Relaxed surfaces of Ba4Pd (P2/m)

Miller indices refer to the conventional cell with roughly a = 7.5 Å, b = 4.6 Å, c = 7.7 Å, beta = 90.5°. A slab's termination, or an adsorbate's site, needn't be the most stable one. Unless it was free, the lattice is the bulk crystal's, which may come from another functional.

A (001) slab (8 Ba and 2 Pd atoms), relaxed in RPBE:
10
Lattice="4.7278 0 0 0 7.491 0 0 0 27.2668" pbc="T T F"
Ba 0 6.062 7.125
Ba 2.364 2.175 8.327
Pd 0 0.451 9.594
Ba 2.364 6.204 10.918
Ba 0 2.328 12.18
Ba 0 6.1 15.086
Ba 2.364 2.224 16.349
Pd 0 0.486 17.672
Ba 2.364 6.253 18.939
Ba 0 2.366 20.142

A (001) slab with H added as an adsorbate (16 Ba, 1 H and 4 Pd atoms), relaxed in RPBE with the first 10 atoms held:
21
Lattice="4.7278 7.491 0 -4.7278 7.491 0 0 0 27.2668" pbc="T T F"
Ba 0 6.062 5.875
Ba 0 13.553 5.875
Ba -2.364 9.666 7.077
Ba 2.364 9.666 7.077
Pd 0 0.451 8.344
Pd 0 7.942 8.344
Ba -2.364 6.204 9.668
Ba 2.364 6.204 9.668
Ba 0 2.328 10.93
Ba 0 9.819 10.93
Ba 0.011 6.119 13.873
Ba 0.03 13.61 13.873
Ba -2.345 9.716 15.051
Ba 2.383 9.736 15.15
Pd 0.034 0.505 16.436
Pd 0.009 7.996 16.436
Ba 2.386 6.258 17.667
Ba -2.342 6.373 17.899
Ba 0.206 2.283 19.005
Ba -0.16 9.774 19.004
H -2.34 8.451 19.646

A (001) slab with H added as an adsorbate (16 Ba, 1 H and 4 Pd atoms), relaxed in RPBE with the first 10 atoms held:
21
Lattice="4.7278 7.491 0 -4.7278 7.491 0 0 0 27.2668" pbc="T T F"
Ba 0 6.062 5.875
Ba 0 13.553 5.875
Ba -2.364 9.666 7.077
Ba 2.364 9.666 7.077
Pd 0 0.451 8.344
Pd 0 7.942 8.344
Ba -2.364 6.204 9.668
Ba 2.364 6.204 9.668
Ba 0 2.328 10.93
Ba 0 9.819 10.93
Ba 0.01 6.07 13.846
Ba -0.01 13.561 13.846
Ba 2.364 9.741 15.074
Ba -2.364 9.673 15.285
Pd -0.113 0.44 16.361
Pd 0.113 7.931 16.361
Ba -2.364 6.381 17.736
Ba 2.364 6.256 17.759
H -2.364 9.051 18.089
Ba 0.071 2.356 18.901
Ba -0.071 9.847 18.901

A (001) slab with H added as an adsorbate (16 Ba, 1 H and 4 Pd atoms), relaxed in RPBE with the first 10 atoms held:
21
Lattice="4.7278 7.491 0 -4.7278 7.491 0 0 0 27.2668" pbc="T T F"
Ba 0 6.062 5.875
Ba 0 13.553 5.875
Ba -2.364 9.666 7.077
Ba 2.364 9.666 7.077
Pd 0 0.451 8.344
Pd 0 7.942 8.344
Ba -2.364 6.204 9.668
Ba 2.364 6.204 9.668
Ba 0 2.328 10.93
Ba 0 9.819 10.93
Ba 0.017 6.099 13.845
Ba -0.017 13.59 13.845
Ba -2.364 9.642 15.189
Ba 2.364 9.757 15.304
Pd -0.002 0.398 16.488
Pd 0.002 7.889 16.488
Ba -2.364 6.078 17.719
Ba 2.364 6.122 17.713
H 2.364 10.837 17.878
Ba -0.168 2.328 18.93
Ba 0.168 9.82 18.93

A (001) slab with CO added as an adsorbate (16 Ba, 1 C, 1 O and 4 Pd atoms), relaxed in RPBE with the first 10 atoms held:
22
Lattice="4.7278 7.491 0 -4.7278 7.491 0 0 0 27.2668" pbc="T T F"
Ba 0 6.062 5.875
Ba 0 13.553 5.875
Ba -2.364 9.666 7.077
Ba 2.364 9.666 7.077
Pd 0 0.451 8.344
Pd 0 7.942 8.344
Ba -2.364 6.204 9.668
Ba 2.364 6.204 9.668
Ba 0 2.328 10.93
Ba 0 9.819 10.93
Ba 0.011 6.076 13.863
Ba -0.011 13.567 13.863
Ba -2.364 9.624 15.007
Ba 2.364 9.709 15.415
Pd 0.175 0.396 16.389
Pd -0.175 7.887 16.389
Ba -2.364 5.911 17.681
Ba 2.364 6.791 18.048
O 2.364 10.772 18.094
C 2.364 9.37 18.199
Ba 0.056 2.463 18.927
Ba -0.056 9.954 18.927

A (001) slab (16 Ba and 4 Pd atoms), relaxed in RPBE with the first 10 atoms held:
20
Lattice="4.7278 7.491 0 -4.7278 7.491 0 0 0 27.2668" pbc="T T F"
Ba 0 6.062 5.875
Ba 0 13.553 5.875
Ba -2.364 9.666 7.077
Ba 2.364 9.666 7.077
Pd 0 0.451 8.344
Pd 0 7.942 8.344
Ba -2.364 6.204 9.668
Ba 2.364 6.204 9.668
Ba 0 2.328 10.93
Ba 0 9.819 10.93
Ba 0 6.082 13.867
Ba 0 13.573 13.867
Ba -2.364 9.695 15.096
Ba 2.364 9.696 15.098
Pd 0.001 0.476 16.44
Pd -0.001 7.967 16.44
Ba -2.364 6.257 17.716
Ba 2.364 6.256 17.714
Ba 0 2.385 18.883
Ba 0 9.876 18.883

A (001) slab with O added as an adsorbate (16 Ba, 1 O and 4 Pd atoms), relaxed in RPBE with the first 10 atoms held:
21
Lattice="4.7278 7.491 0 -4.7278 7.491 0 0 0 27.2668" pbc="T T F"
Ba 0 6.062 5.875
Ba 0 13.553 5.875
Ba -2.364 9.666 7.077
Ba 2.364 9.666 7.077
Pd 0 0.451 8.344
Pd 0 7.942 8.344
Ba -2.364 6.204 9.668
Ba 2.364 6.204 9.668
Ba 0 2.328 10.93
Ba 0 9.819 10.93
Ba 0.002 6.137 13.834
Ba -0.002 13.628 13.834
Ba 2.364 9.705 15.103
Ba -2.364 9.769 15.183
Pd 0.037 0.478 16.379
Pd -0.037 7.969 16.379
Ba -2.364 6.222 17.602
Ba 2.364 6.438 17.985
Ba -0.291 2.128 19.226
Ba 0.291 9.619 19.226
O 2.364 8.495 19.376

A (001) slab with O added as an adsorbate (16 Ba, 1 O and 4 Pd atoms), relaxed in RPBE with the first 10 atoms held:
21
Lattice="4.7278 7.491 0 -4.7278 7.491 0 0 0 27.2668" pbc="T T F"
Ba 0 6.062 5.875
Ba 0 13.553 5.875
Ba -2.364 9.666 7.077
Ba 2.364 9.666 7.077
Pd 0 0.451 8.344
Pd 0 7.942 8.344
Ba -2.364 6.204 9.668
Ba 2.364 6.204 9.668
Ba 0 2.328 10.93
Ba 0 9.819 10.93
Ba -0.017 6.101 13.816
Ba 0.014 13.593 13.816
Ba 2.362 9.565 15.189
Ba -2.365 9.776 15.504
Pd -0.019 0.308 16.485
Pd 0.017 7.8 16.484
Ba -2.366 6.058 17.664
Ba 2.362 5.898 17.78
O -2.365 10.798 18.071
Ba 0.3 2.335 18.975
Ba -0.305 9.826 18.976

A (001) slab with O2H added as an adsorbate (16 Ba, 1 H, 2 O and 4 Pd atoms), relaxed in RPBE with the first 10 atoms held:
23
Lattice="4.7278 7.491 0 -4.7278 7.491 0 0 0 27.2668" pbc="T T F"
Ba 0 6.062 5.875
Ba 0 13.553 5.875
Ba -2.364 9.666 7.077
Ba 2.364 9.666 7.077
Pd 0 0.451 8.344
Pd 0 7.942 8.344
Ba -2.364 6.204 9.668
Ba 2.364 6.204 9.668
Ba 0 2.328 10.93
Ba 0 9.819 10.93
Ba 0.039 6.084 13.794
Ba -0.045 13.575 13.794
Ba -2.367 9.548 15.139
Ba 2.361 9.782 15.41
Pd 0.017 0.29 16.416
Pd -0.023 7.781 16.416
Ba -2.367 5.852 17.683
Ba 2.361 6.224 17.88
O 2.361 10.794 17.893
Ba -0.378 2.258 18.957
Ba 0.372 9.749 18.957
O 2.361 8.165 19.816
H 2.364 7.777 20.708
